Relaxed structures from a DFT study of these cases:
- Ta in place of one Co atom 0.2 Å below the Al/Co-terminated CoAl(110) surface
- Ta in place of one Co atom 2.1 Å below the Al/Co-terminated CoAl(110) surface
- Ta in place of one Co atom 4.1 Å below the Al/Co-terminated CoAl(110) surface

They can include metastable forms, forms that only their symmetry keeps from distorting, and reference structures, such as a clean host or a free molecule. Many lattices were held, and may come from another functional. Learned potentials proposed many of the starting structures, and made any amorphous part.

A slab (36 Al, 35 Co and 1 Ta atoms), relaxed in rev-vdW-DF2 with the first 24 atoms held:
72
Lattice="8.509 0 0 -2.8363 8.0223 0 0 0 23.5" pbc="T T F"
Al 0 0 5.5
Co 6.145 0.669 5.5
Al 3.782 1.337 5.5
Co 1.418 2.006 5.5
Al -0.945 2.674 5.5
Co 5.2 3.343 5.5
Al 2.836 4.011 5.5
Co 0.473 4.68 5.5
Al -1.891 5.348 5.5
Co 4.255 6.017 5.5
Al 1.891 6.685 5.5
Co -0.473 7.354 5.5
Co 4.255 0 7.506
Al 1.891 0.669 7.506
Co -0.473 1.337 7.506
Al 5.673 2.006 7.506
Co 3.309 2.674 7.506
Al 0.945 3.343 7.506
Co -1.418 4.011 7.506
Al 4.727 4.68 7.506
Co 2.364 5.348 7.506
Al 0 6.017 7.506
Co -2.364 6.685 7.506
Al 3.782 7.354 7.506
Al 0 0 9.48
Co 6.142 0.667 9.516
Al 3.78 1.339 9.508
Co 1.419 2.006 9.515
Al -0.945 2.673 9.496
Co 5.198 3.342 9.521
Al 2.836 4.011 9.508
Co 0.475 4.68 9.521
Al -1.892 5.35 9.496
Co 4.253 6.016 9.515
Al 1.892 6.684 9.508
Co -0.47 7.355 9.516
Co 4.254 0 11.512
Al 1.895 0.669 11.538
Co -0.46 1.31 11.471
Al 5.662 2.01 11.539
Co 3.304 2.68 11.523
Al 0.953 3.354 11.544
Co -1.419 4.011 11.478
Al 4.719 4.668 11.544
Co 2.368 5.342 11.523
Al 0.01 6.012 11.539
Co 6.132 6.712 11.471
Al 3.777 7.353 11.538
Al -0.917 2.597 13.375
Al 6.588 5.425 13.375
Co 6.158 0.662 13.532
Al 3.8 1.345 13.512
Co 1.43 2 13.54
Co 4.241 6.022 13.54
Al 1.872 6.677 13.512
Co -0.487 7.36 13.532
Al 0 0 13.588
Co 5.299 3.378 13.649
Al 2.835 4.01 13.565
Co 0.373 4.645 13.649
Co 4.254 0 15.413
Co -0.53 1.564 15.445
Co 6.202 6.457 15.445
Co 3.386 2.608 15.452
Co 2.285 5.414 15.452
Ta -1.419 4.011 15.553
Al 1.847 0.654 15.663
Al 3.825 7.368 15.663
Al 1.188 3.295 15.822
Al 4.483 4.726 15.823
Al 5.594 1.811 15.889
Al 0.077 6.211 15.889

A slab (36 Al, 35 Co and 1 Ta atoms), relaxed in rev-vdW-DF2 with the first 24 atoms held:
72
Lattice="8.509 0 0 -2.8363 8.0223 0 0 0 23.5" pbc="T T F"
Al 0 0 5.5
Co 6.145 0.669 5.5
Al 3.782 1.337 5.5
Co 1.418 2.006 5.5
Al -0.945 2.674 5.5
Co 5.2 3.343 5.5
Al 2.836 4.011 5.5
Co 0.473 4.68 5.5
Al -1.891 5.348 5.5
Co 4.255 6.017 5.5
Al 1.891 6.685 5.5
Co -0.473 7.354 5.5
Co 4.255 0 7.506
Al 1.891 0.669 7.506
Co -0.473 1.337 7.506
Al 5.673 2.006 7.506
Co 3.309 2.674 7.506
Al 0.945 3.343 7.506
Co -1.418 4.011 7.506
Al 4.727 4.68 7.506
Co 2.364 5.348 7.506
Al 0 6.017 7.506
Co -2.364 6.685 7.506
Al 3.782 7.354 7.506
Co 6.144 0.67 9.519
Al 3.785 1.338 9.494
Co 1.418 2.006 9.507
Al 7.56 2.673 9.494
Co 5.201 3.341 9.519
Al 2.836 4.015 9.508
Co 0.471 4.679 9.509
Al 6.616 5.351 9.509
Co 4.255 6.017 9.521
Al 1.893 6.683 9.509
Co -0.471 7.354 9.509
Al 5.673 8.019 9.509
Co 4.245 0.015 11.5
Al 1.893 0.671 11.507
Co 8.028 1.352 11.494
Co 3.318 2.659 11.494
Al 0.944 3.34 11.507
Co -1.408 3.997 11.5
Al 4.732 4.677 11.527
Co 2.371 5.351 11.536
Al 0 6.017 11.509
Co 6.139 6.683 11.536
Al 3.778 7.356 11.528
Al 5.673 2.006 11.558
Al 0.061 0.123 13.497
Co 6.156 0.606 13.536
Al 3.8 1.347 13.549
Co 1.418 2.006 13.499
Al 7.546 2.664 13.549
Co 5.19 3.405 13.536
Al 2.775 3.888 13.497
Co 0.508 4.656 13.52
Al -1.742 5.303 13.506
Al 1.743 6.731 13.506
Co -0.508 7.377 13.52
Ta 4.255 6.017 13.977
Co 2.483 5.382 15.442
Co 6.026 6.651 15.442
Co 8.027 1.31 15.478
Co 3.319 2.701 15.478
Co -1.409 4.017 15.483
Co 1.41 8.016 15.483
Al 0.001 6.017 15.63
Al 1.901 0.698 15.654
Al 5.673 2.006 15.673
Al 0.937 3.313 15.654
Al 4.809 4.503 16.171
Al 3.7 7.531 16.17

A slab (36 Al, 35 Co and 1 Ta atoms), relaxed in rev-vdW-DF2 with the first 24 atoms held:
72
Lattice="8.509 0 0 -2.8363 8.0223 0 0 0 23.5" pbc="T T F"
Al 0 0 5.5
Co 6.145 0.669 5.5
Al 3.782 1.337 5.5
Co 1.418 2.006 5.5
Al -0.945 2.674 5.5
Co 5.2 3.343 5.5
Al 2.836 4.011 5.5
Co 0.473 4.68 5.5
Al -1.891 5.348 5.5
Co 4.255 6.017 5.5
Al 1.891 6.685 5.5
Co -0.473 7.354 5.5
Co 4.255 0 7.506
Al 1.891 0.669 7.506
Co -0.473 1.337 7.506
Al 5.673 2.006 7.506
Co 3.309 2.674 7.506
Al 0.945 3.343 7.506
Co -1.418 4.011 7.506
Al 4.727 4.68 7.506
Co 2.364 5.348 7.506
Al 0 6.017 7.506
Co -2.364 6.685 7.506
Al 3.782 7.354 7.506
Al 0 0 9.501
Al 3.763 1.383 9.452
Co 1.401 2.021 9.517
Al 7.557 2.672 9.506
Co 5.198 3.364 9.515
Al 2.837 4.011 9.544
Co 0.476 4.658 9.515
Al -1.884 5.351 9.506
Co 4.272 6.002 9.517
Al 1.909 6.639 9.453
Co 6.121 0.659 9.555
Co -0.448 7.363 9.555
Al 1.738 0.726 11.534
Co 8 1.356 11.544
Al 5.731 2.141 11.535
Co -1.417 4.012 11.541
Al -0.056 5.882 11.535
Co -2.327 6.667 11.544
Al 3.935 7.297 11.535
Co 3.321 2.624 11.566
Al 0.959 3.347 11.566
Al 4.714 4.676 11.566
Co 2.353 5.398 11.566
Ta 4.254 0.001 11.706
Co 6.066 0.638 13.46
Co -0.392 7.385 13.46
Al 0.001 0 13.591
Co 1.393 2.016 13.573
Al 7.549 2.663 13.597
Co 5.204 3.368 13.575
Al 2.837 4.011 13.618
Co 0.47 4.655 13.574
Al -1.874 5.36 13.596
Co 4.281 6.007 13.574
Al 3.737 1.468 13.817
Al 1.938 6.556 13.816
Co 8.032 1.321 15.505
Co -1.417 4.012 15.503
Co -2.356 6.702 15.504
Co 4.256 0 15.591
Co 3.281 2.756 15.64
Co 2.394 5.268 15.64
Al 3.785 7.353 15.749
Al 1.891 0.67 15.75
Al 5.682 2.009 15.751
Al 0.906 3.327 15.756
Al 4.769 4.696 15.756
Al -0.007 6.014 15.752
